Relaxed point defects in AlInP2 (Pna21)

Each is one defect in a periodic cell, named by the atoms that it adds and removes. Nearby atoms may have rearranged, and its site needn't be the most stable one. Unless it was free, the lattice is the bulk crystal's, which may come from another functional.

One interstitial Al atom (Al13In12P24, charge +2, atomic moments summing to 0.4 μB), loosely relaxed in r2SCAN:
49
Lattice="-6.9339 0 6.5944 0 -8.0266 6.5944 6.9339 8.0266 6.5944" pbc="T T T"
P 0.401 0.913 2.363
Al -0.6 -1.005 3.288
P -0.493 -0.907 5.669
P 2.988 4.91 5.668
P -0.67 -5.121 5.85
P -4.12 1.104 5.886
P 2.82 1.098 5.887
P -0.678 2.902 5.877
In -2.927 -1.136 6.405
Al 0.581 0.996 6.548
In 0.584 -3.033 6.581
Al 4.016 3.009 6.591
Al -1.859 1.044 8.028
P -2.977 3.06 8.931
P -3.016 -4.888 8.96
P 0.417 0.924 8.958
P 3.925 3.103 8.953
P -6.312 -2.888 9.147
P 0.668 -2.938 9.137
P 4.113 -1.12 9.143
P -2.781 -1.032 9.083
P 0.649 5.17 9.128
P 4.088 6.929 9.171
Al -4.072 -2.981 9.842
In -4.102 -7.011 9.887
In -0.654 -4.993 9.891
Al 2.894 -2.985 9.913
Al -0.517 -1.057 9.922
In 2.921 0.998 9.938
In 6.307 3.028 9.888
Al 2.887 5.017 9.858
In -4.243 0.997 9.976
In -0.557 3.141 9.986
P -3.992 -3.034 12.212
P 2.906 4.814 12.224
P -0.482 -0.909 12.268
P -0.489 7.128 12.26
P 2.801 1.078 12.472
P -0.675 2.897 12.487
Al -2.962 -4.932 13.08
Al -6.392 -7.019 13.178
In 0.617 -3.019 13.176
In -2.836 -0.998 13.194
In 4.082 -1.008 13.202
Al 0.557 0.996 13.196
Al 4.025 2.968 13.186
In 0.561 5.014 13.201
P 0.458 0.921 15.564
Al -0.571 -0.976 16.49

One interstitial In atom (Al12In13P24, charge +3), loosely relaxed in r2SCAN:
49
Lattice="-6.9339 0 6.5944 0 -8.0266 6.5944 6.9339 8.0266 6.5944" pbc="T T T"
P 0.504 0.871 2.358
Al -0.535 -1.025 3.296
P -0.443 -0.915 5.707
P 3.048 4.867 5.698
P -0.72 -5.29 5.805
P -0.714 3.024 5.773
P 2.789 1.046 5.896
P -4.099 1.078 5.861
In 0.514 -3.264 6.407
Al 0.445 1.169 6.492
In -2.855 -1.028 6.616
Al 4.051 2.952 6.629
In 1.79 -0.966 7.718
P 0.461 0.927 8.945
P -3.021 -4.934 8.955
P -2.968 3.059 8.978
P 3.943 3.125 8.974
P 0.695 -2.89 9.117
P 4.083 -1.117 9.146
P 0.667 5.116 9.143
P -6.28 -2.931 9.171
P -2.824 -1.137 9.175
P 4.147 6.913 9.191
In -0.673 -5.108 9.811
In 6.326 2.993 9.842
In -4.07 -7.06 9.9
Al -4.036 -3.026 9.881
Al -0.606 -1.003 9.88
In -4.074 0.953 9.89
Al 2.921 5.04 9.91
Al 2.955 -3.082 9.951
In 2.905 1.096 10.015
In -0.636 3.118 9.964
P -0.291 -0.917 12.212
P -0.464 7.059 12.242
P -3.951 -3.126 12.273
P 3 4.897 12.267
P 2.841 1.048 12.518
P -0.643 2.866 12.481
In -2.577 -1.08 13.048
Al -6.338 -7.115 13.17
Al -2.929 -5.051 13.201
In 0.703 -3.052 13.203
In 4.138 -1.045 13.236
Al 0.609 1.016 13.212
Al 3.996 2.985 13.192
In 0.636 4.974 13.205
P 0.492 0.889 15.559
Al -0.515 -1.004 16.478

One interstitial In atom (Al12In13P24, charge +1), loosely relaxed in r2SCAN:
49
Lattice="-6.9339 0 6.5944 0 -8.0266 6.5944 6.9339 8.0266 6.5944" pbc="T T T"
P 0.456 0.909 2.364
Al -0.574 -1.003 3.263
P -0.492 -0.919 5.622
P 2.92 4.953 5.682
P -0.666 -5.12 5.826
P 2.788 1.12 5.792
P -4.125 1.111 5.861
P -0.682 2.889 5.864
In 0.598 -3.024 6.546
Al 0.558 0.977 6.506
In -2.844 -0.985 6.58
Al 3.992 2.978 6.576
P 0.603 0.71 8.866
P 3.953 3.126 8.936
P -2.996 -4.904 8.95
P -2.993 3.111 8.95
P 0.582 -2.957 9.106
P -2.82 -1.095 9.134
P 4.127 -1.086 9.101
P -6.276 -2.899 9.167
P 0.622 5.08 9.153
P 4.101 6.937 9.16
In -0.517 2.729 9.706
Al 2.798 -2.977 9.825
In -4.102 0.998 9.844
In -4.058 -7.002 9.907
In -0.642 -5.033 9.9
Al -4.017 -2.992 9.884
Al -0.582 -1.064 9.874
In 2.922 1.008 9.864
In 6.321 3.037 9.871
Al 2.898 5.028 9.859
In -1.639 4.981 11.05
P -0.503 -0.909 12.238
P 3.032 4.926 12.226
P -3.952 -3.1 12.252
P -0.435 7.163 12.253
P 2.813 1.14 12.411
P -0.639 2.856 12.417
In -2.885 -0.965 13.135
Al -6.358 -6.968 13.202
Al -2.924 -5.016 13.169
In 0.53 -3.028 13.209
In 4.058 -0.914 13.227
Al 0.593 0.96 13.155
Al 4.038 3.017 13.176
In 0.723 5.003 13.236
P 0.533 0.969 15.513
Al -0.501 -0.895 16.4

One interstitial In atom (Al12In13P24, charge +2, atomic moments summing to 0.6 μB), loosely relaxed in r2SCAN:
49
Lattice="-6.9339 0 6.5944 0 -8.0266 6.5944 6.9339 8.0266 6.5944" pbc="T T T"
P 0.462 0.904 2.357
Al -0.58 -0.995 3.269
P -0.494 -0.922 5.626
P 2.958 4.947 5.66
P -0.666 -5.131 5.827
P 2.805 1.09 5.818
P -4.124 1.101 5.858
P -0.666 2.883 5.858
In 0.599 -3.031 6.533
Al 0.566 0.965 6.509
In -2.842 -0.986 6.584
Al 3.98 2.961 6.595
P 0.601 0.712 8.874
P 3.937 3.12 8.945
P -2.996 -4.902 8.951
P -2.994 3.11 8.958
P 0.568 -2.956 9.094
P -2.822 -1.099 9.135
P 4.144 -1.119 9.127
P -6.283 -2.891 9.182
P 0.62 5.096 9.153
P 4.093 6.935 9.168
In -0.519 2.734 9.68
Al 2.764 -2.995 9.807
In -4.056 -6.992 9.904
In -0.644 -5.042 9.888
Al -4.016 -2.994 9.886
Al -0.59 -1.063 9.869
In -4.097 0.98 9.861
In 2.925 0.996 9.881
In 6.305 3.056 9.881
Al 2.897 5.025 9.877
In -1.628 4.997 11.044
P -0.481 -0.893 12.232
P 3.025 4.926 12.237
P -0.467 7.139 12.235
P -3.948 -3.111 12.253
P 2.814 1.15 12.414
P -0.668 2.902 12.403
In -2.862 -1.001 13.135
Al 0.596 0.987 13.134
Al -6.353 -6.974 13.196
Al -2.918 -5.023 13.162
In 0.519 -3.024 13.19
In 4.039 -0.899 13.248
Al 4.042 3.022 13.182
In 0.736 5.013 13.266
P 0.53 1.011 15.49
Al -0.476 -0.852 16.374

P in place of one Al atom (Al11In12P25, charge +2), relaxed in r2SCAN:
48
Lattice="-6.9339 0 6.5944 0 -8.0266 6.5944 6.9339 8.0266 6.5944" pbc="T T T"
P 0.478 0.925 2.242
Al -0.581 -1.026 3.232
P -0.498 -0.889 5.616
P 2.989 4.921 5.676
P 2.796 1.109 5.833
P -0.701 2.875 5.835
P -0.59 -5.23 5.9
P -4.267 1.083 5.898
In 0.643 -2.986 6.606
In -2.853 -1.047 6.608
Al 0.556 1.003 6.584
Al 4.031 3.005 6.581
P -3.008 -4.924 8.994
P 0.48 0.911 8.953
P -2.985 3.127 8.967
P 3.954 3.095 8.963
P -2.808 -1.111 9.147
P -6.275 -2.92 9.175
P 0.66 -2.888 9.153
P 4.14 -1.098 9.183
P 0.659 5.128 9.176
P 4.102 6.924 9.17
In -4.116 -7.037 9.861
In -0.628 -4.952 9.873
Al -4.025 -2.988 9.899
Al 2.915 -2.989 9.899
Al -0.556 -0.986 9.883
In -4.024 1.005 9.869
In 2.853 0.992 9.879
In -0.599 3.024 9.878
In 6.328 2.989 9.853
Al 2.916 5 9.875
P -3.946 -3.083 12.262
P -0.489 -0.9 12.25
P 3.07 4.866 12.25
P -0.404 7.202 12.328
P 2.805 1.087 12.441
P -0.651 2.939 12.44
Al 0.55 1.011 13.149
P -6.381 -7.035 13.179
Al -2.953 -4.986 13.207
In 0.592 -3.016 13.193
In -2.843 -0.973 13.207
In 4.042 -0.992 13.215
Al 4.022 2.923 13.234
In 0.707 4.959 13.222
P 0.48 0.91 15.526
Al -0.534 -0.972 16.46

P in place of one In atom (Al12In11P25, charge +2), loosely relaxed in r2SCAN:
48
Lattice="-6.9339 0 6.5944 0 -8.0266 6.5944 6.9339 8.0266 6.5944" pbc="T T T"
P 0.482 0.919 2.37
Al -0.55 -0.986 3.281
P -0.493 -0.807 5.653
P -0.663 -5.101 5.848
P 2.725 4.93 5.773
P 2.864 1.048 5.867
P -4.069 1.136 5.872
P -0.496 3.146 5.95
In 0.586 -2.973 6.534
In -2.857 -0.999 6.591
Al 0.632 1.026 6.645
Al 3.98 2.96 6.616
P 0.643 5.11 8.884
P -2.981 -4.908 8.967
P 0.476 0.877 9.014
P -3.022 3.122 9.016
P 3.957 3.096 8.961
P 0.641 -2.906 9.094
P 4.133 6.94 9.144
P -6.275 -2.899 9.157
P -2.793 -1.114 9.17
P 4.086 -1.118 9.223
Al 2.94 5.03 9.803
In -4.059 -7.016 9.904
In -0.593 -4.974 9.856
Al -4.02 -3 9.879
Al 2.825 -3.001 9.897
Al -0.548 -1.07 9.9
In -4.079 0.963 9.887
In 2.857 1.018 9.909
In -0.637 2.991 9.851
In 6.331 3.038 9.895
P 2.954 4.934 12.198
P -0.476 7.082 12.218
P -3.961 -3.106 12.252
P -0.371 -1.148 12.381
P -0.695 2.883 12.422
P 2.798 1.135 12.453
Al -6.355 -7.006 13.164
Al -2.905 -4.948 13.239
P 0.64 -3.016 13.192
In 4.072 -0.935 13.2
Al 0.581 0.976 13.225
Al 4.023 3.038 13.171
In 0.616 4.98 13.204
In -2.863 -1.078 13.264
P 0.485 0.921 15.575
Al -0.579 -0.982 16.424

P in place of one In atom (Al12In11P25, charge +1, atomic moments summing to 0.5 μB), loosely relaxed in r2SCAN:
48
Lattice="-6.9339 0 6.5944 0 -8.0266 6.5944 6.9339 8.0266 6.5944" pbc="T T T"
P 0.485 0.915 2.372
Al -0.549 -0.99 3.287
P -0.484 -0.848 5.66
P 2.79 4.943 5.748
P -0.664 -5.111 5.854
P -4.095 1.127 5.871
P 2.847 1.069 5.87
P -0.568 3.041 5.918
In 0.598 -2.994 6.564
In -2.854 -0.993 6.595
Al 0.598 1.021 6.623
Al 3.986 2.991 6.597
P -2.984 -4.913 8.965
P 0.477 0.882 8.998
P -3.009 3.122 9.001
P 3.955 3.107 8.956
P 0.665 5.128 8.964
P 0.639 -2.914 9.126
P 4.133 6.938 9.147
P -6.276 -2.901 9.155
P -2.796 -1.112 9.171
P 4.101 -1.115 9.202
In -0.613 3.018 9.844
Al 2.927 5.035 9.828
In -4.069 -7.02 9.902
In -0.607 -4.997 9.891
Al -4.021 -3.002 9.885
Al 2.849 -2.999 9.905
Al -0.55 -1.047 9.912
In -4.071 0.978 9.893
In 2.86 1.013 9.898
In 6.326 3.033 9.896
P 2.97 4.932 12.219
P -0.483 7.099 12.23
P -3.955 -3.108 12.258
P -0.396 -1.064 12.347
P -0.682 2.902 12.418
P 2.799 1.124 12.451
Al -6.368 -7.018 13.172
Al -2.896 -4.978 13.218
P 0.629 -3.015 13.184
In -2.843 -1.055 13.237
In 4.065 -0.962 13.194
Al 0.564 0.994 13.201
Al 4.022 3.025 13.174
In 0.617 4.994 13.193
P 0.481 0.921 15.564
Al -0.564 -0.992 16.438

Al in place of one P atom (Al13In12P23, charge -2), relaxed in r2SCAN:
48
Lattice="-6.9339 0 6.5944 0 -8.0266 6.5944 6.9339 8.0266 6.5944" pbc="T T T"
P 0.405 0.896 2.345
Al -0.559 -1.006 3.268
P -0.472 -0.905 5.612
P 3.054 4.905 5.719
P -0.675 -5.151 5.795
P -4.129 1.11 5.867
P 2.791 1.095 5.864
P -0.686 2.864 5.883
In 0.61 -3.042 6.644
In -2.82 -0.988 6.588
Al 0.535 0.986 6.604
Al 4.041 2.975 6.604
P -3.022 -4.93 8.926
P 0.48 0.922 8.978
P -2.94 3.107 8.985
P 3.931 3.067 8.97
P -6.3 -2.926 9.142
P -2.901 -1.039 9.147
P 0.69 5.148 9.119
Al 0.699 -2.845 9.193
P 4.216 -1.1 9.164
P 4.119 6.92 9.164
Al -4.021 -3.003 9.845
In -0.563 3.04 9.85
In -4.054 -7.004 9.903
In -0.603 -4.934 9.872
Al 3.013 -2.989 9.933
Al -0.653 -0.944 9.909
In 2.852 0.925 9.886
In -4.166 1.047 9.872
In 6.315 2.994 9.868
Al 2.92 5.011 9.868
P -3.94 -3.128 12.198
P 3.003 4.912 12.247
P -0.453 7.112 12.245
P -0.514 -0.884 12.292
P 2.81 1.075 12.447
P -0.643 2.894 12.439
In 0.614 -3.042 13.11
Al -6.388 -7.017 13.178
Al -2.912 -5.006 13.203
In -2.884 -1.033 13.197
In 4.111 -1.004 13.205
Al 0.561 0.99 13.183
Al 4.035 2.978 13.162
In 0.629 4.992 13.184
P 0.521 0.919 15.547
Al -0.497 -0.978 16.46

Al in place of one P atom (Al13In12P23, charge -1, atomic moments summing to 0.4 μB), relaxed in r2SCAN:
48
Lattice="-6.9339 0 6.5944 0 -8.0266 6.5944 6.9339 8.0266 6.5944" pbc="T T T"
P 0.435 0.881 2.328
Al -0.556 -1.014 3.256
P -0.474 -0.89 5.601
P 3.009 4.909 5.712
P -0.652 -5.113 5.807
P -4.127 1.107 5.846
P 2.79 1.095 5.862
P -0.672 2.872 5.921
In 0.664 -3 6.577
In -2.823 -0.986 6.573
Al 0.545 0.978 6.614
Al 4.026 2.978 6.6
P -2.949 -4.917 8.941
P 0.476 0.911 8.987
P -2.937 3.061 8.959
P 3.929 3.072 8.967
P -6.286 -2.929 9.132
Al 0.629 -2.854 9.144
P -2.888 -1.053 9.131
P 0.677 5.147 9.137
P 4.141 -1.129 9.161
P 4.12 6.915 9.152
Al -4.01 -3.004 9.83
In -4.049 -7.006 9.883
Al 3.047 -3.086 9.944
Al -0.67 -0.927 9.937
In 2.844 0.948 9.907
In -4.151 1.009 9.881
In -0.559 3.036 9.866
In 6.313 3.008 9.871
Al 2.918 5.013 9.875
In -0.556 -5.032 9.964
P -3.908 -3.117 12.179
P -0.472 7.127 12.243
P -0.514 -0.866 12.309
P 2.998 4.918 12.251
P -0.658 2.913 12.445
P 2.813 1.102 12.464
Al -6.382 -7.001 13.157
Al -2.922 -5.014 13.176
In 0.59 -3.015 13.15
In -2.884 -1.02 13.193
In 4.096 -0.993 13.194
Al 0.557 1.018 13.193
Al 4.055 3.002 13.166
In 0.621 5.01 13.175
P 0.499 0.917 15.555
Al -0.534 -0.989 16.465

In in place of one P atom (Al12In13P23, charge -2), loosely relaxed in r2SCAN:
48
Lattice="-6.9339 0 6.5944 0 -8.0266 6.5944 6.9339 8.0266 6.5944" pbc="T T T"
P 0.397 0.885 2.336
Al -0.563 -1.011 3.26
P -0.479 -0.893 5.599
P 3.069 4.904 5.733
P -0.688 -5.172 5.773
P -4.129 1.113 5.869
P 2.789 1.095 5.87
P -0.69 2.856 5.903
In 0.605 -3.055 6.551
In -2.821 -0.987 6.588
Al 0.536 0.981 6.614
Al 4.048 2.97 6.611
P -3.047 -4.936 8.913
P 0.485 0.928 8.986
P -2.92 3.101 8.993
P 3.922 3.061 8.973
P -6.302 -2.931 9.145
P -2.923 -1.02 9.145
P 0.698 5.158 9.109
In 0.72 -2.814 9.207
P 4.237 -1.093 9.17
P 4.117 6.92 9.167
Al -4.018 -3 9.837
In -0.543 3.051 9.847
In -4.06 -7.006 9.907
In -0.657 -4.994 9.899
Al -0.695 -0.887 9.933
In 2.854 0.914 9.892
In -4.183 1.062 9.878
In 6.308 2.987 9.852
Al 2.92 5.011 9.866
Al 3.086 -2.991 9.959
P -3.921 -3.127 12.184
P 3.003 4.912 12.245
P -0.449 7.109 12.244
P -0.524 -0.878 12.304
P 2.809 1.067 12.448
P -0.639 2.895 12.439
In 0.617 -3.041 13.094
Al -6.387 -7.019 13.173
Al -2.915 -5.005 13.213
In -2.891 -1.032 13.208
In 4.12 -1.002 13.211
Al 0.562 0.992 13.184
Al 4.03 2.974 13.154
In 0.631 4.991 13.188
P 0.524 0.92 15.543
Al -0.481 -0.973 16.461

In in place of one P atom (Al12In13P23, charge -1, atomic moments summing to 0.5 μB), loosely relaxed in r2SCAN:
48
Lattice="-6.9339 0 6.5944 0 -8.0266 6.5944 6.9339 8.0266 6.5944" pbc="T T T"
P 0.431 0.872 2.319
Al -0.56 -1.016 3.246
P -0.482 -0.875 5.586
P 3.024 4.908 5.723
P -0.661 -5.128 5.786
P -4.127 1.11 5.847
P 2.787 1.096 5.868
P -0.673 2.863 5.945
In 0.667 -3.008 6.473
In -2.824 -0.983 6.572
Al 0.547 0.97 6.627
Al 4.032 2.975 6.607
P -2.972 -4.921 8.931
P 0.48 0.914 8.999
P -2.915 3.057 8.97
P 3.921 3.066 8.97
P -6.29 -2.932 9.133
P -2.915 -1.033 9.128
P 0.687 5.155 9.127
In 0.638 -2.832 9.155
P 4.16 -1.125 9.169
P 4.117 6.916 9.153
Al -4.011 -3 9.822
In -4.057 -7.008 9.886
In 2.847 0.938 9.915
In -4.167 1.026 9.888
In -0.538 3.046 9.865
In 6.307 3.001 9.856
Al 2.92 5.013 9.874
In -0.615 -5.1 9.995
Al 3.103 -3.088 9.964
Al -0.719 -0.871 9.964
P -3.878 -3.119 12.164
P -0.466 7.124 12.242
P -0.521 -0.861 12.324
P 3 4.918 12.25
P -0.654 2.914 12.445
P 2.814 1.096 12.466
In 0.595 -3.016 13.137
Al -6.382 -7.002 13.15
Al -2.923 -5.016 13.189
In -2.889 -1.019 13.205
In 4.105 -0.993 13.198
Al 0.559 1.02 13.194
Al 4.053 2.999 13.159
In 0.624 5.008 13.177
P 0.502 0.917 15.552
Al -0.521 -0.987 16.465
